Relaxed structures: Fm-3m Pd(100) on P4/nbm BaAl2Te4(100)

15 cells of Pd(100) on 2 of BaAl2Te4(100), with [011] along [010]; the film is strained by +3.3% and −2.5% in the plane and −0.5% along its normal. The learned potential PET-MAD placed the film on the substrate, for up to three pairs of terminations. DFT then relaxed up to 6 Å on each side of the interface, with the rest of the substrate held and the rest of the film rigid, and the same atoms of each slab alone.

The interface (Al20Ba10Pd90Te40), relaxed in r2SCAN+rVV10:
160
Lattice="0 8.5429 0 -13.4352 0 0 0 0 44.8" pbc="T T F"
Te -11.756 2.79 6.869
Te -5.039 2.79 6.869
Te -8.393 5.761 6.868
Te -1.676 5.761 6.868
Al -6.718 4.273 8.229
Al -0.001 4.273 8.229
Al -10.075 4.275 8.255
Al -3.358 4.275 8.255
Ba -6.72 0 8.477
Ba -0.002 0 8.477
Te -8.398 2.844 9.712
Te -1.681 2.844 9.712
Te -11.755 5.702 9.712
Te -5.037 5.702 9.712
Te -11.742 1.444 11.18
Te -5.024 1.444 11.18
Te -8.409 7.101 11.177
Te -1.692 7.101 11.177
Al -10.076 0 12.602
Al -6.718 0 12.602
Al -3.359 0 12.602
Al 0 0 12.602
Ba -6.718 4.271 12.602
Ba 0 4.271 12.602
Te -8.407 1.436 14.038
Te -1.69 1.436 14.038
Te -11.745 7.107 14.038
Te -5.028 7.107 14.038
Te -11.745 2.836 15.438
Te -5.028 2.836 15.438
Te -8.407 5.707 15.438
Te -1.69 5.707 15.438
Ba -6.718 0 16.874
Ba 0 0 16.874
Al -10.076 4.271 16.874
Al -6.718 4.271 16.874
Al -3.359 4.271 16.874
Al 0 4.271 16.874
Te -8.407 2.836 18.31
Te -1.69 2.836 18.31
Te -11.745 5.707 18.31
Te -5.028 5.707 18.31
Te -11.745 1.436 19.709
Te -5.028 1.436 19.709
Te -8.407 7.107 19.709
Te -1.69 7.107 19.709
Al -10.076 0 21.145
Al -6.718 0 21.145
Al -3.359 0 21.145
Al 0 0 21.145
Ba -6.718 4.271 21.145
Ba 0 4.271 21.145
Te -4.985 7.05 22.477
Te -8.402 1.438 22.563
Te -1.686 1.407 22.601
Te -11.759 7.089 22.554
Te -9.245 4.796 24.266
Te -1.48 4.968 24.487
Te -5.554 4.137 24.739
Ba -7.438 7.543 24.815
Ba -0.337 7.999 25.394
Te -11.89 2.337 25.803
Al -3.481 4.675 26.293
Te -10.4 7.693 26.511
Al -10.375 4.553 26.627
Al -7.495 4.624 26.615
Te -4.697 7.533 26.64
Te -7.654 1.781 26.659
Te -2.351 1.857 26.699
Al -13.362 4.576 26.685
Pd -11.793 6.096 27.983
Pd -11.79 0.571 28.147
Pd -8.994 6.098 28.093
Pd -6.317 6.093 28.191
Pd -9.039 0.402 28.342
Pd -6.301 0.356 28.329
Pd -11.758 3.309 28.276
Pd -9.043 3.311 28.267
Pd -6.307 3.289 28.337
Pd -3.702 3.307 28.326
Pd -3.581 6.014 28.323
Pd -0.997 6.136 28.262
Pd -0.95 0.344 28.353
Pd -3.615 0.438 28.439
Pd -1.002 3.291 28.403
Pd -13.051 4.742 30.231
Pd -10.378 4.731 30.195
Pd -7.697 4.754 30.216
Pd -13.032 7.534 30.208
Pd -10.396 7.525 30.165
Pd -13.043 1.824 30.275
Pd -7.698 1.816 30.263
Pd -2.319 1.833 30.341
Pd -10.389 1.863 30.257
Pd -5.016 1.856 30.334
Pd -5.02 4.678 30.284
Pd -2.319 4.714 30.328
Pd -7.699 7.492 30.263
Pd -5.003 7.513 30.275
Pd -2.28 7.496 30.319
Pd -11.709 0.402 32.197
Pd -9.04 0.407 32.193
Pd -6.355 0.405 32.223
Pd -3.66 0.403 32.233
Pd -0.954 0.411 32.226
Pd -11.714 3.287 32.188
Pd -9.037 3.285 32.186
Pd -6.372 3.276 32.212
Pd -3.659 3.272 32.239
Pd -0.951 3.27 32.217
Pd -11.705 6.123 32.191
Pd -9.051 6.118 32.193
Pd -6.357 6.111 32.218
Pd -3.665 6.118 32.229
Pd -0.943 6.113 32.224
Pd -13.063 1.843 34.14
Pd -10.376 1.843 34.14
Pd -7.689 1.843 34.14
Pd -5.002 1.843 34.14
Pd -2.315 1.843 34.14
Pd -13.063 4.691 34.14
Pd -10.376 4.691 34.14
Pd -7.689 4.691 34.14
Pd -5.002 4.691 34.14
Pd -2.315 4.691 34.14
Pd -13.063 7.538 34.14
Pd -10.376 7.538 34.14
Pd -7.689 7.538 34.14
Pd -5.002 7.538 34.14
Pd -2.315 7.538 34.14
Pd -11.72 0.419 36.059
Pd -9.033 0.419 36.059
Pd -6.346 0.419 36.059
Pd -3.658 0.419 36.059
Pd -0.971 0.419 36.059
Pd -11.72 3.267 36.059
Pd -9.033 3.267 36.059
Pd -6.346 3.267 36.059
Pd -3.658 3.267 36.059
Pd -0.971 3.267 36.059
Pd -11.72 6.115 36.059
Pd -9.033 6.115 36.059
Pd -6.346 6.115 36.059
Pd -3.658 6.115 36.059
Pd -0.971 6.115 36.059
Pd -13.062 1.844 37.966
Pd -10.375 1.844 37.966
Pd -7.688 1.844 37.966
Pd -5.001 1.844 37.966
Pd -2.314 1.844 37.966
Pd -13.062 4.691 37.966
Pd -10.375 4.691 37.966
Pd -7.688 4.691 37.966
Pd -5.001 4.691 37.966
Pd -2.314 4.691 37.966
Pd -13.062 7.539 37.966
Pd -10.375 7.539 37.966
Pd -7.688 7.539 37.966
Pd -5.001 7.539 37.966
Pd -2.314 7.539 37.966

The strained slab of Fm-3m Pd(100) alone (Pd90), relaxed in r2SCAN+rVV10:
90
Lattice="0 8.5429 0 -13.4352 0 0 0 0 23.04" pbc="T T F"
Pd -11.712 0.43 6.735
Pd -9.025 0.431 6.736
Pd -6.338 0.432 6.736
Pd -3.651 0.427 6.736
Pd -0.964 0.434 6.736
Pd -11.712 3.276 6.736
Pd -9.025 3.277 6.736
Pd -6.338 3.283 6.736
Pd -3.651 3.277 6.735
Pd -0.964 3.282 6.736
Pd -11.714 6.127 6.735
Pd -9.027 6.126 6.736
Pd -6.34 6.126 6.736
Pd -3.652 6.124 6.736
Pd -0.965 6.131 6.737
Pd -13.058 1.855 8.643
Pd -10.371 1.853 8.644
Pd -7.684 1.855 8.642
Pd -4.997 1.853 8.642
Pd -2.31 1.854 8.642
Pd -13.059 4.702 8.642
Pd -10.373 4.701 8.642
Pd -7.686 4.701 8.644
Pd -4.997 4.7 8.644
Pd -2.311 4.702 8.643
Pd -10.371 7.549 8.643
Pd -7.684 7.549 8.642
Pd -4.998 7.547 8.643
Pd -2.311 7.55 8.643
Pd -13.058 7.55 8.643
Pd -11.716 0.428 10.563
Pd -9.028 0.428 10.562
Pd -6.342 0.429 10.562
Pd -3.655 0.428 10.562
Pd -0.968 0.43 10.562
Pd -11.717 3.276 10.562
Pd -9.03 3.276 10.562
Pd -6.342 3.275 10.563
Pd -3.655 3.274 10.562
Pd -0.969 3.277 10.562
Pd -11.716 6.123 10.562
Pd -9.03 6.124 10.562
Pd -6.343 6.124 10.562
Pd -3.656 6.123 10.562
Pd -0.969 6.125 10.562
Pd -13.06 1.851 12.48
Pd -10.373 1.851 12.48
Pd -7.686 1.851 12.48
Pd -4.999 1.851 12.48
Pd -2.312 1.851 12.48
Pd -13.06 4.698 12.48
Pd -10.373 4.698 12.48
Pd -7.686 4.698 12.48
Pd -4.999 4.698 12.48
Pd -2.312 4.698 12.48
Pd -13.06 7.546 12.48
Pd -10.373 7.546 12.48
Pd -7.686 7.546 12.48
Pd -4.999 7.546 12.48
Pd -2.312 7.546 12.48
Pd -11.717 0.427 14.399
Pd -9.03 0.427 14.399
Pd -6.343 0.427 14.399
Pd -3.656 0.427 14.399
Pd -0.969 0.427 14.399
Pd -11.717 3.275 14.399
Pd -9.03 3.275 14.399
Pd -6.343 3.275 14.399
Pd -3.656 3.275 14.399
Pd -0.969 3.275 14.399
Pd -11.717 6.122 14.399
Pd -9.03 6.122 14.399
Pd -6.343 6.122 14.399
Pd -3.656 6.122 14.399
Pd -0.969 6.122 14.399
Pd -13.059 1.852 16.305
Pd -10.373 1.852 16.305
Pd -7.685 1.852 16.305
Pd -4.998 1.852 16.305
Pd -2.311 1.852 16.305
Pd -13.059 4.699 16.305
Pd -10.373 4.699 16.305
Pd -7.685 4.699 16.305
Pd -4.998 4.699 16.305
Pd -2.311 4.699 16.305
Pd -13.059 7.547 16.305
Pd -10.373 7.547 16.305
Pd -7.685 7.547 16.305
Pd -4.998 7.547 16.305
Pd -2.311 7.547 16.305
